Relaxed point defects in MgTe (P42/mnm)

Each is one defect in a periodic cell, named by the atoms that it adds and removes. Nearby atoms may have rearranged, and its site needn't be the most stable one. Unless it was free, the lattice is the bulk crystal's, which may come from another functional.

One Te vacancy (Mg24Te23, charge +2), relaxed in r2SCAN:
47
Lattice="7.7942 7.7942 0 -7.7942 7.7942 0 0 0 13.9192" pbc="T T T"
Mg -2.524 2.531 2.314
Te -5.341 10.105 2.314
Mg -2.533 10.337 2.344
Te -2.329 13.147 2.311
Te -2.358 5.347 2.351
Te 2.456 10.144 2.351
Mg 2.615 12.966 2.413
Mg 2.819 4.963 2.836
Te -1.476 1.49 4.636
Te 1.431 6.349 4.654
Mg -1.384 6.516 4.678
Mg -6.473 9.085 4.676
Mg 1.292 9.165 4.678
Te -1.495 9.305 4.664
Te 1.488 14.084 4.657
Mg -1.305 14.278 4.671
Te 2.393 2.444 6.957
Mg -2.553 2.565 6.957
Mg 2.534 5.248 6.954
Te -2.411 5.372 6.954
Te 5.335 5.418 6.955
Te 2.437 10.192 6.954
Mg -2.603 10.413 6.956
Mg 2.584 12.993 6.953
Mg -1.384 6.516 9.232
Mg -6.47 9.086 9.239
Mg 1.294 9.165 9.232
Te -1.493 9.305 9.248
Te 1.49 14.085 9.25
Mg -1.301 14.279 9.235
Te -1.472 1.489 9.277
Te 1.431 6.349 9.253
Mg 2.821 4.964 11.07
Mg 2.619 12.961 11.488
Mg -2.521 2.529 11.598
Te -2.355 5.344 11.558
Te -5.34 10.108 11.599
Te 2.46 10.139 11.56
Mg -2.532 10.335 11.569
Te -2.325 13.145 11.592
Te -1.449 1.458 13.916
Mg -2.229 6.633 13.912
Mg -6.471 9.057 13.914
Te -1.463 9.267 13.916
Mg 1.171 10.022 13.914
Te 1.58 13.993 13.908
Mg -1.274 14.271 13.912

One Te vacancy (Mg24Te23, charge -2, atomic moments summing to 0.5 μB), relaxed in r2SCAN:
47
Lattice="7.7942 7.7942 0 -7.7942 7.7942 0 0 0 13.9192" pbc="T T T"
Mg -6.417 9.09 0.005
Mg -0.779 6.42 0.198
Mg 2.136 5.364 1.621
Te 2.405 9.997 2.138
Mg -2.642 10.473 2.234
Te 2.342 2.451 2.323
Te -2.442 5.323 2.33
Te 5.166 5.505 2.257
Mg 5.204 10.31 2.308
Mg 2.56 12.84 2.273
Te 1.486 6.225 4.511
Mg 1.323 9.025 4.528
Mg 6.396 6.428 4.572
Mg -1.307 6.46 4.611
Mg -6.46 9.067 4.608
Te -1.508 9.309 4.582
Te 1.442 14.012 4.594
Te 6.302 9.26 4.658
Te -5.386 10.193 6.949
Te 2.385 10.181 6.895
Mg -2.587 2.604 6.954
Mg 2.524 5.261 6.952
Te -2.401 5.429 7.005
Te 5.385 5.394 6.97
Mg -2.559 10.36 6.956
Mg 2.567 13.012 6.955
Te -1.446 1.507 9.248
Te -6.228 6.343 9.318
Mg 1.339 9.086 9.283
Te -1.507 9.324 9.333
Mg -1.281 14.267 9.309
Mg 1.383 1.398 9.356
Te 1.551 6.292 9.39
Mg -1.245 6.488 9.373
Mg -2.505 2.593 11.596
Mg -5.065 5.213 11.631
Te 5.312 5.489 11.594
Te 2.483 10.211 11.568
Te 2.298 2.631 11.675
Mg -2.668 10.468 11.685
Te -2.228 5.397 11.755
Mg 2.404 5.688 12.309
Mg 1.37 8.55 13.68
Te -1.448 1.465 13.915
Te -1.485 9.296 13.915
Te 1.507 14.057 13.911
Mg -1.318 14.227 13.913

One Te vacancy (Mg24Te23, charge -3, atomic moments summing to 0.3 μB), relaxed in r2SCAN:
47
Lattice="7.7942 7.7942 0 -7.7942 7.7942 0 0 0 13.9192" pbc="T T T"
Te -1.458 1.503 0.006
Mg -6.423 9.097 0.001
Mg -0.562 6.237 0.305
Mg 1.924 5.11 1.604
Te 2.38 10.009 2.104
Te 5.12 5.461 2.233
Mg -2.564 10.428 2.196
Mg 5.161 10.386 2.308
Mg 2.474 12.847 2.298
Te -2.564 5.384 2.387
Te -5.36 10.051 2.372
Te 1.46 6.189 4.51
Mg 6.315 6.411 4.544
Mg 1.34 8.991 4.482
Mg -1.325 6.467 4.624
Mg -6.483 8.999 4.644
Te -1.482 9.327 4.61
Te 6.281 9.259 4.635
Te 1.352 13.957 4.644
Mg 2.486 5.276 6.946
Te -5.39 10.194 6.945
Te 2.408 10.151 6.857
Mg -2.57 2.601 6.954
Te -2.409 5.43 7.028
Te 5.352 5.422 6.985
Mg -2.566 10.391 6.963
Mg 2.565 12.978 6.959
Te -1.428 1.527 9.259
Te -6.208 6.378 9.288
Mg 1.351 9.087 9.258
Te -1.5 9.348 9.329
Mg -1.26 14.283 9.318
Mg 1.409 1.423 9.378
Te 1.56 6.304 9.37
Mg -1.227 6.508 9.391
Te 2.502 10.349 11.459
Mg -2.496 2.668 11.594
Mg -5.024 5.315 11.615
Te 5.341 5.486 11.578
Te 2.326 2.633 11.687
Mg -2.638 10.461 11.733
Te -2.193 5.455 11.785
Mg 2.421 5.906 12.41
Mg 1.463 8.548 13.517
Mg 6.434 6.458 13.915
Te -1.411 9.231 13.902
Te 1.467 14.059 13.901

One Mg vacancy (Mg23Te24, charge -2), relaxed in r2SCAN:
47
Lattice="7.7942 7.7942 0 -7.7942 7.7942 0 0 0 13.9192" pbc="T T T"
Te -6.232 6.365 0.001
Mg -1.326 6.48 -0.001
Te -1.482 9.299 -0.001
Te 2.372 2.374 2.197
Mg 5.226 10.33 2.232
Mg 2.53 12.999 2.236
Mg 2.572 5.105 2.306
Te -2.423 5.379 2.32
Te 5.401 5.423 2.285
Te 2.403 10.174 2.342
Mg -2.693 10.384 2.304
Mg -6.402 9.183 4.527
Te -1.466 1.521 4.627
Te -6.281 6.322 4.625
Te 1.483 6.288 4.637
Mg -1.335 6.471 4.615
Mg 6.491 6.497 4.601
Mg 1.31 9.1 4.641
Te -1.501 9.292 4.631
Mg -2.549 2.569 6.957
Mg -5.236 5.246 6.959
Mg 2.572 5.196 6.959
Te -2.409 5.397 6.959
Te 5.397 5.407 6.957
Te -5.4 10.184 6.959
Te 2.412 10.204 6.959
Mg -2.595 10.374 6.958
Te -1.471 1.522 9.29
Te -6.285 6.322 9.291
Te 1.485 6.288 9.282
Mg -1.332 6.472 9.302
Mg 6.486 6.497 9.315
Mg 1.311 9.101 9.278
Te -1.5 9.291 9.285
Mg 1.387 1.388 9.389
Mg 2.569 5.098 11.612
Te -2.426 5.384 11.596
Te 5.397 5.418 11.63
Te 2.4 10.181 11.577
Mg -2.694 10.379 11.612
Te -5.423 10.161 11.721
Mg 5.221 10.334 11.684
Mg 2.528 13.006 11.681
Te -1.4 1.578 13.916
Te 1.491 6.311 13.916
Mg 6.602 6.614 13.915
Mg 1.321 9.115 13.918

One Mg vacancy (Mg23Te24, charge -1, atomic moments summing to 0.6 μB), relaxed in r2SCAN:
47
Lattice="7.7942 7.7942 0 -7.7942 7.7942 0 0 0 13.9192" pbc="T T T"
Te -1.414 1.546 0.029
Te 1.51 6.318 0.004
Te 2.319 2.364 2.201
Mg -2.543 2.59 2.298
Mg 2.55 5.115 2.319
Mg -5.208 5.274 2.3
Te -2.398 5.415 2.319
Te 5.386 5.386 2.293
Te 2.415 10.234 2.305
Mg -2.713 10.352 2.29
Mg 1.365 1.388 4.565
Te -1.481 1.511 4.644
Te -6.301 6.33 4.634
Te 1.499 6.314 4.635
Mg -1.316 6.498 4.64
Mg 6.468 6.489 4.607
Mg 1.317 9.129 4.618
Te -1.497 9.312 4.613
Mg 2.562 13.017 6.949
Mg -2.566 2.573 6.968
Mg 2.576 5.211 6.964
Te -2.41 5.396 6.958
Te 5.395 5.407 6.955
Te -5.386 10.193 6.961
Te 2.406 10.193 6.961
Mg -2.576 10.381 6.952
Te -1.468 1.51 9.289
Te -6.303 6.312 9.266
Te 1.505 6.285 9.309
Mg -1.309 6.488 9.276
Mg 6.466 6.487 9.305
Mg 1.336 9.105 9.303
Te -1.477 9.302 9.28
Mg -6.412 9.161 9.356
Mg -2.51 2.579 11.649
Mg 2.551 5.074 11.631
Mg -5.201 5.238 11.586
Te -2.392 5.404 11.596
Te 2.447 10.201 11.613
Mg -2.694 10.337 11.597
Te -2.41 13.168 11.615
Te -5.442 10.101 11.728
Mg -1.298 6.499 13.917
Mg 6.475 6.565 13.909
Mg 1.314 9.122 13.918
Te -1.486 9.303 13.912
Te 1.469 14.051 13.889

One interstitial Te atom (Mg24Te25, charge -2), relaxed in r2SCAN:
49
Lattice="7.7942 7.7942 0 -7.7942 7.7942 0 0 0 13.9192" pbc="T T T"
Mg -1.486 6.896 0.156
Mg -6.306 8.693 0.153
Te -3.896 7.794 1.171
Mg -4.795 5.369 2.156
Mg -2.998 10.219 2.16
Te 5.169 5.329 2.338
Te 2.628 10.259 2.341
Te 1.868 2.806 2.417
Te -1.863 4.992 2.421
Mg 2.357 5.484 2.375
Mg 5.441 10.108 2.378
Te -1.527 9.322 4.508
Te 1.526 14.061 4.504
Mg 1.268 1.304 4.622
Mg -1.264 6.492 4.625
Mg 1.294 9.296 4.576
Mg -1.296 14.091 4.574
Te 1.553 6.521 4.816
Te 6.244 9.071 4.819
Mg -5.271 5.3 6.902
Te -2.451 5.431 6.946
Te -5.341 10.16 6.945
Mg -2.521 10.291 6.907
Mg 2.648 5.177 6.972
Te 2.331 10.281 6.978
Mg 5.147 10.415 6.975
Te -2.33 13.105 6.978
Te -1.413 1.586 9.258
Te 1.414 6.209 9.255
Te -6.283 6.338 9.28
Mg -1.399 6.432 9.323
Mg 6.495 6.558 9.254
Mg 1.302 9.032 9.254
Mg -6.394 9.159 9.323
Te -1.508 9.252 9.284
Te 5.169 5.458 11.42
Te 2.624 10.132 11.422
Mg -2.583 10.434 11.602
Mg 2.588 12.951 11.596
Mg -2.396 2.614 11.665
Mg 2.396 5.182 11.662
Te -2.378 5.438 11.717
Te -5.412 10.153 11.717
Te -1.102 9.833 13.817
Te 1.103 13.554 13.806
Mg 6.22 6.259 13.856
Te 1.414 6.521 13.889
Te 6.381 9.07 13.891
Mg 1.574 9.331 13.858

One interstitial Te atom (Mg24Te25, charge -1, atomic moments summing to 0.6 μB), relaxed in r2SCAN:
49
Lattice="7.7942 7.7942 0 -7.7942 7.7942 0 0 0 13.9192" pbc="T T T"
Mg 6.281 6.314 0.014
Mg 1.514 9.277 0.015
Mg -1.417 6.651 0.079
Mg -6.377 8.944 0.077
Te -3.901 7.792 0.787
Mg -4.751 5.365 2.229
Mg -3.041 10.225 2.231
Te 1.907 2.773 2.417
Te -1.902 5.026 2.418
Te 5.214 5.318 2.363
Mg 2.413 5.481 2.379
Mg 5.385 10.112 2.384
Te 2.584 10.272 2.365
Te -6.216 6.318 4.5
Te -1.579 9.272 4.503
Mg 1.262 9.279 4.593
Mg -1.262 14.108 4.592
Mg 1.25 1.327 4.661
Mg -1.246 6.469 4.662
Te 1.562 6.505 4.799
Te 6.235 9.087 4.804
Mg -5.256 5.328 6.918
Mg -2.537 10.263 6.922
Mg 2.688 5.197 6.967
Te -2.435 5.406 6.952
Te -5.358 10.186 6.953
Te 2.288 10.317 6.972
Mg 5.107 10.395 6.97
Te -2.287 13.067 6.971
Te -1.485 1.514 9.239
Te 1.485 6.281 9.237
Mg 1.331 1.376 9.292
Te -6.265 6.358 9.305
Mg -1.33 6.42 9.292
Mg 1.287 9.089 9.262
Te -1.527 9.232 9.307
Mg -1.285 14.295 9.261
Te 5.285 5.427 11.503
Te 2.511 10.164 11.504
Mg -2.486 2.534 11.621
Te 2.332 2.453 11.642
Mg -5.155 5.187 11.598
Te -2.325 5.343 11.644
Mg 2.487 5.261 11.619
Mg -2.632 10.403 11.603
Te 1.444 6.483 13.89
Te 6.351 9.108 13.894
Te -1.233 9.742 13.911
Te 1.233 13.637 13.905

One interstitial Mg atom (Mg25Te24, charge +1, atomic moments summing to 0.3 μB), loosely relaxed in r2SCAN:
49
Lattice="7.7942 7.7942 0 -7.7942 7.7942 0 0 0 13.9192" pbc="T T T"
Te -1.336 9.361 0.053
Te 1.338 14.023 0.051
Mg -3.896 7.795 0.843
Mg 2.59 5.234 2.34
Te -2.517 5.45 2.277
Te -5.275 10.139 2.28
Mg 5.206 10.355 2.34
Te 5.369 5.514 2.369
Te 2.428 10.075 2.373
Mg -2.393 10.559 2.371
Mg 2.394 12.824 2.369
Te -1.421 1.557 4.63
Te 1.418 6.235 4.63
Te -6.293 6.294 4.655
Mg -1.378 6.477 4.652
Mg 6.495 6.545 4.697
Mg 1.3 9.042 4.7
Mg -6.418 9.114 4.654
Te -1.5 9.297 4.657
Mg -2.554 2.588 6.962
Mg 2.554 5.211 6.962
Te -2.432 5.4 6.963
Te 5.36 5.425 6.957
Te -5.362 10.195 6.963
Te 2.433 10.165 6.959
Mg -2.564 10.408 6.984
Mg 2.565 12.978 6.982
Te -1.474 1.512 9.28
Te 1.48 6.287 9.282
Mg -1.325 6.494 9.265
Mg 6.452 6.491 9.276
Mg -6.464 9.096 9.265
Mg 1.344 9.101 9.279
Te -1.458 9.303 9.275
Te 1.461 14.081 9.276
Mg -2.597 2.64 11.547
Mg 2.601 5.157 11.549
Mg -5.256 5.254 11.606
Te -2.439 5.45 11.599
Te -5.354 10.142 11.6
Te 2.401 10.241 11.588
Mg -2.536 10.336 11.608
Te -2.397 13.144 11.586
Mg 1.205 1.357 13.863
Te 1.556 6.255 13.897
Mg -1.204 6.44 13.861
Mg 6.331 6.518 13.898
Mg 1.466 9.073 13.9
Te 6.239 9.336 13.894

Mg in place of one Te atom (Mg25Te23, charge -2), loosely relaxed in r2SCAN:
48
Lattice="7.7942 7.7942 0 -7.7942 7.7942 0 0 0 13.9192" pbc="T T T"
Te -1.408 1.59 0.015
Mg 6.554 6.564 0.016
Mg -6.336 9.248 0.156
Mg 2.687 4.888 2.017
Te 2.328 9.924 2.063
Mg 5.103 10.351 2.302
Mg 2.374 12.776 2.283
Te -2.279 13.134 2.302
Te -2.656 5.367 2.392
Mg -2.364 10.312 2.356
Te -5.095 9.813 2.57
Te 1.541 6.168 4.454
Mg 1.466 8.99 4.536
Te -1.476 1.477 4.628
Mg -1.264 6.434 4.557
Mg 6.412 6.441 4.662
Te -1.348 9.269 4.737
Te 1.397 13.908 4.683
Mg -6.447 8.936 4.764
Mg 2.464 5.27 6.912
Te -2.342 5.425 6.947
Te 2.462 10.156 6.923
Te 2.384 2.418 7.028
Mg -2.525 2.612 6.956
Mg -5.157 5.185 6.976
Te 5.309 5.413 6.984
Mg -2.583 10.376 6.997
Te -6.255 6.46 9.212
Mg 6.539 6.583 9.191
Te -1.485 1.587 9.321
Te 1.52 6.315 9.305
Mg -1.285 6.513 9.327
Mg 1.311 9.101 9.266
Te -1.545 9.345 9.363
Mg 1.345 1.525 9.47
Te -2.651 5.421 11.482
Mg 2.361 12.95 11.534
Te -2.162 13.276 11.548
Te 2.305 10.156 11.625
Mg 5.099 10.422 11.636
Mg -2.704 10.523 11.688
Te 2.252 2.86 11.785
Mg 2.908 6.138 12.016
Mg 1.229 8.111 13.522
Mg 0.897 5.068 13.826
Te -6.243 6.385 13.91
Mg -1.552 6.471 13.878
Te -1.509 9.304 13.865

Mg in place of one Te atom (Mg25Te23, charge -4), loosely relaxed in r2SCAN:
48
Lattice="7.7942 7.7942 0 -7.7942 7.7942 0 0 0 13.9192" pbc="T T T"
Te -1.478 1.536 0.004
Mg 1.398 1.549 0.004
Mg 1.522 7.711 0.031
Mg 0.688 4.818 0.067
Mg 2.667 5.693 1.847
Te 2.374 10.103 2.213
Te -2.58 5.478 2.304
Mg -2.635 10.414 2.293
Mg 5.128 10.454 2.302
Mg 2.445 12.902 2.304
Te -2.27 13.215 2.377
Te -5.367 10.173 2.46
Mg -1.248 6.474 4.522
Te -1.445 1.532 4.627
Te 1.538 6.245 4.592
Mg 1.404 9.04 4.56
Te -1.437 9.31 4.629
Mg 6.471 6.506 4.684
Mg -6.389 9.008 4.663
Te 1.461 13.997 4.716
Te -2.334 5.421 6.941
Te 5.321 5.388 6.946
Mg -2.511 2.596 6.962
Mg 2.465 5.258 6.967
Te 2.479 10.104 6.967
Te -5.371 10.17 6.974
Mg -2.554 10.346 6.955
Mg 2.657 12.91 6.96
Mg 6.441 6.496 9.232
Te 1.429 13.963 9.206
Te -1.449 1.525 9.293
Te 1.531 6.254 9.34
Mg -6.394 8.976 9.273
Te -1.439 9.329 9.288
Mg -1.253 6.491 9.35
Mg 1.405 9.052 9.381
Te -5.392 10.181 11.465
Te -2.335 13.242 11.541
Te -2.596 5.475 11.551
Mg -2.658 10.439 11.617
Mg 5.132 10.45 11.62
Mg 2.428 12.885 11.614
Te 2.378 10.092 11.74
Mg 2.585 5.675 12.099
Te -6.306 6.417 13.914
Mg 6.46 6.505 13.91
Mg -1.287 6.776 13.859
Te -1.501 9.56 13.905

Mg in place of one Te atom (Mg25Te23, charge +1, atomic moments summing to 0.3 μB), relaxed in r2SCAN:
48
Lattice="7.7942 7.7942 0 -7.7942 7.7942 0 0 0 13.9192" pbc="T T T"
Te -1.292 1.517 0.008
Mg -6.252 8.58 0.002
Te -1.343 9.252 0.011
Mg -1.023 6.354 0.078
Mg 2.491 5.481 1.795
Te 2.337 2.408 2.147
Mg -2.484 2.658 2.333
Te 5.287 5.443 2.297
Te -2.455 5.462 2.329
Te 2.523 10.046 2.322
Mg -2.596 10.411 2.273
Mg 2.596 12.862 2.497
Te 1.48 6.226 4.449
Mg 1.316 1.37 4.613
Te -1.481 1.541 4.645
Mg 6.403 6.521 4.635
Mg 1.295 9.039 4.634
Te -1.516 9.331 4.613
Te 1.43 14.123 4.643
Mg -1.323 6.498 4.652
Te 2.408 2.44 6.948
Te 2.382 10.182 6.949
Mg -2.595 2.625 6.959
Mg 2.507 5.266 6.95
Te -2.424 5.431 6.983
Te 5.327 5.45 6.957
Mg -2.571 10.423 6.962
Mg 2.547 13.02 6.96
Mg 1.336 1.387 9.295
Te -1.464 1.529 9.262
Te -6.29 6.35 9.297
Mg -1.297 6.472 9.316
Mg 6.476 6.511 9.251
Mg 1.293 9.042 9.263
Te -1.525 9.299 9.307
Te 1.512 6.231 9.455
Mg 2.675 12.875 11.445
Mg -2.47 2.615 11.586
Te 5.387 5.406 11.582
Te 2.534 10.059 11.567
Te -2.36 5.423 11.672
Mg -2.584 10.382 11.652
Te 2.334 2.418 11.774
Mg 2.61 5.523 12.083
Mg 0.646 3.819 13.885
Mg 6.418 6.421 13.913
Mg 1.143 10.482 13.903
Te 1.405 13.581 13.917

Mg in place of one Te atom (Mg25Te23, charge -1, atomic moments summing to 0.2 μB), relaxed in r2SCAN:
48
Lattice="7.7942 7.7942 0 -7.7942 7.7942 0 0 0 13.9192" pbc="T T T"
Te -1.441 1.539 0.02
Mg 6.493 6.522 0.016
Mg -1.498 6.39 0.107
Mg -6.394 9.122 0.111
Te 2.365 9.908 2.07
Mg 2.485 4.909 2.263
Mg -2.4 10.294 2.309
Mg 5.136 10.339 2.321
Mg 2.384 12.764 2.295
Te -2.446 13.125 2.27
Te -2.651 5.359 2.453
Te -5.168 9.852 2.499
Mg 1.43 9.029 4.538
Te 1.48 6.204 4.57
Mg 6.371 6.425 4.609
Mg -1.321 6.469 4.632
Te 6.311 9.258 4.635
Mg -6.465 8.938 4.738
Te -1.377 9.296 4.706
Te 1.363 13.91 4.657
Mg 2.534 5.217 6.926
Te 2.448 10.185 6.896
Mg -2.538 2.609 6.953
Mg -5.198 5.21 6.971
Te -2.389 5.425 6.987
Te 5.351 5.404 6.979
Te -5.398 10.182 7.019
Mg -2.58 10.376 6.988
Te 1.487 6.356 9.211
Mg 1.278 9.15 9.207
Mg -1.224 14.349 9.213
Te -1.463 1.563 9.298
Te -6.223 6.46 9.26
Mg -1.323 6.528 9.335
Te -1.561 9.348 9.361
Mg 1.354 1.526 9.474
Te -2.238 13.259 11.542
Te -2.516 5.407 11.581
Te 2.362 10.168 11.556
Mg 5.161 10.402 11.614
Mg 2.48 12.968 11.556
Mg 2.886 6.369 11.714
Mg -2.667 10.475 11.713
Te 2.278 2.83 11.832
Mg 1.415 8.279 13.581
Mg 1.109 5.151 13.693
Te -1.398 9.205 13.873
Te 1.493 14.082 13.915

Mg in place of one Te atom (Mg25Te23, charge -3, atomic moments summing to 0.2 μB), loosely relaxed in r2SCAN:
48
Lattice="7.7942 7.7942 0 -7.7942 7.7942 0 0 0 13.9192" pbc="T T T"
Te -1.381 1.596 0.007
Mg 0.498 4.677 0.108
Mg -6.293 9.178 0.05
Mg 2.721 5.498 1.63
Te 2.393 10.051 2.186
Te -2.584 5.463 2.312
Mg -2.557 10.404 2.317
Mg 5.152 10.43 2.308
Mg 2.447 12.858 2.325
Te -2.276 13.225 2.34
Te -5.297 10.118 2.457
Te 1.542 6.22 4.466
Mg -1.248 6.476 4.534
Te -1.438 1.539 4.629
Mg 1.426 9.02 4.566
Mg 6.438 6.514 4.682
Mg -6.39 9.002 4.677
Te -1.412 9.315 4.658
Te 1.435 13.98 4.701
Mg 2.42 5.291 6.938
Te -2.346 5.433 6.931
Mg -2.512 2.611 6.96
Te 5.282 5.431 6.957
Te 2.48 10.116 6.964
Te -5.389 10.195 6.986
Mg -2.569 10.388 6.963
Mg 2.637 12.932 6.966
Mg 6.431 6.528 9.238
Te 1.438 14.047 9.213
Te -1.453 1.554 9.302
Mg -1.251 6.508 9.316
Mg -6.409 9.081 9.331
Te -1.452 9.35 9.297
Te 1.528 6.253 9.393
Mg 1.398 9.048 9.362
Te -2.599 5.464 11.511
Te 2.38 2.497 11.58
Te 5.443 5.489 11.576
Mg 5.143 10.437 11.62
Mg -2.638 10.474 11.624
Mg 2.43 12.881 11.564
Te 2.383 10.093 11.725
Mg 2.616 5.657 12.305
Mg -1.399 6.73 13.816
Te -6.272 6.333 13.91
Mg 6.517 6.535 13.911
Mg 1.416 7.908 13.873
Te -1.459 9.512 13.9

One interstitial Mg atom (Mg49Te48, charge +2), relaxed in r2SCAN:
97
Lattice="-15.5885 0 0 0 -15.5885 0 -7.7942 -7.7942 13.9192" pbc="T T T"
Mg -6.413 -14.355 0.025
Te -9.416 -14.244 0.027
Te -1.61 -14.048 0.011
Te -1.48 -6.357 0
Te -6.157 -1.541 0.011
Te -13.948 -1.339 0.019
Mg -1.362 -1.237 0.023
Mg -11.682 -15.591 1.149
Te -13.021 -13.329 2.29
Te -5.476 -13.154 2.329
Mg -12.921 -10.327 2.295
Mg -5.257 -10.326 2.33
Te -2.451 -10.19 2.326
Te -10.15 -10.067 2.312
Te -13.208 -5.529 2.311
Te -5.322 -5.406 2.326
Mg -10.435 -5.268 2.291
Mg -2.513 -5.271 2.33
Te -2.294 -2.443 2.327
Te -10.343 -2.265 2.288
Mg -2.654 -12.977 2.369
Mg -10.098 -12.81 2.377
Mg -13.272 -2.784 2.368
Mg -5.117 -2.619 2.366
Te -6.307 -17.106 4.616
Te -17.055 -14.075 4.62
Te -14.113 -9.388 4.604
Mg -16.93 -9.138 4.64
Mg -6.431 -6.459 4.638
Te -9.248 -6.206 4.603
Te -14.095 -17.098 4.658
Mg -16.915 -16.888 4.668
Mg -9.104 -16.899 4.67
Mg -14.26 -14.29 4.673
Mg -6.455 -14.295 4.667
Te -9.276 -14.091 4.66
Te -6.303 -9.266 4.669
Mg -9.091 -9.026 4.688
Mg -14.271 -6.569 4.688
Te -17.06 -6.33 4.67
Mg -13.006 -18.2 6.979
Mg -5.233 -18.165 6.968
Te -18.012 -17.991 6.957
Te -10.199 -17.992 6.958
Te -13.162 -13.189 6.955
Te -5.348 -13.191 6.952
Mg -18.128 -13.014 6.971
Mg -10.356 -12.982 6.982
Mg -13.009 -10.376 6.955
Mg -5.201 -10.382 6.966
Te -17.98 -10.21 6.969
Te -10.203 -10.169 6.954
Te -13.156 -5.425 6.955
Te -5.384 -5.383 6.965
Mg -18.162 -5.211 6.965
Mg -10.352 -5.217 6.956
Te -14.105 -17.093 9.271
Te -6.296 -17.062 9.282
Mg -16.908 -16.928 9.269
Mg -9.105 -16.895 9.273
Mg -14.246 -14.282 9.275
Mg -6.448 -14.254 9.265
Te -17.056 -14.118 9.281
Te -9.254 -14.085 9.272
Te -14.061 -9.279 9.282
Te -6.289 -9.285 9.282
Mg -16.871 -9.112 9.259
Mg -9.103 -9.121 9.281
Mg -14.256 -6.474 9.281
Mg -6.486 -6.48 9.256
Te -17.067 -6.305 9.279
Te -9.296 -6.315 9.282
Mg -10.448 -20.793 11.548
Mg -12.917 -10.393 11.549
Te -20.975 -20.973 11.572
Te -13.268 -20.96 11.633
Mg -18.168 -20.799 11.562
Mg -20.779 -18.155 11.569
Mg -13.026 -18.143 11.6
Te -17.969 -18.003 11.618
Te -10.219 -18.002 11.573
Te -20.972 -13.178 11.614
Te -13.131 -13.184 11.575
Mg -18.163 -13.021 11.566
Mg -10.325 -13.038 11.604
Mg -20.775 -10.384 11.564
Te -17.969 -10.2 11.581
Te -10.098 -10.218 11.632
Mg -22.253 -21.794 13.858
Te -21.92 -17.192 13.913
Te -14.086 -17.04 13.915
Mg -9.158 -16.954 13.91
Mg -16.872 -16.814 13.873
Mg -22.074 -14.37 13.872
Mg -14.201 -14.234 13.911
Te -17.026 -13.994 13.91
Mg -16.692 -9.374 13.867
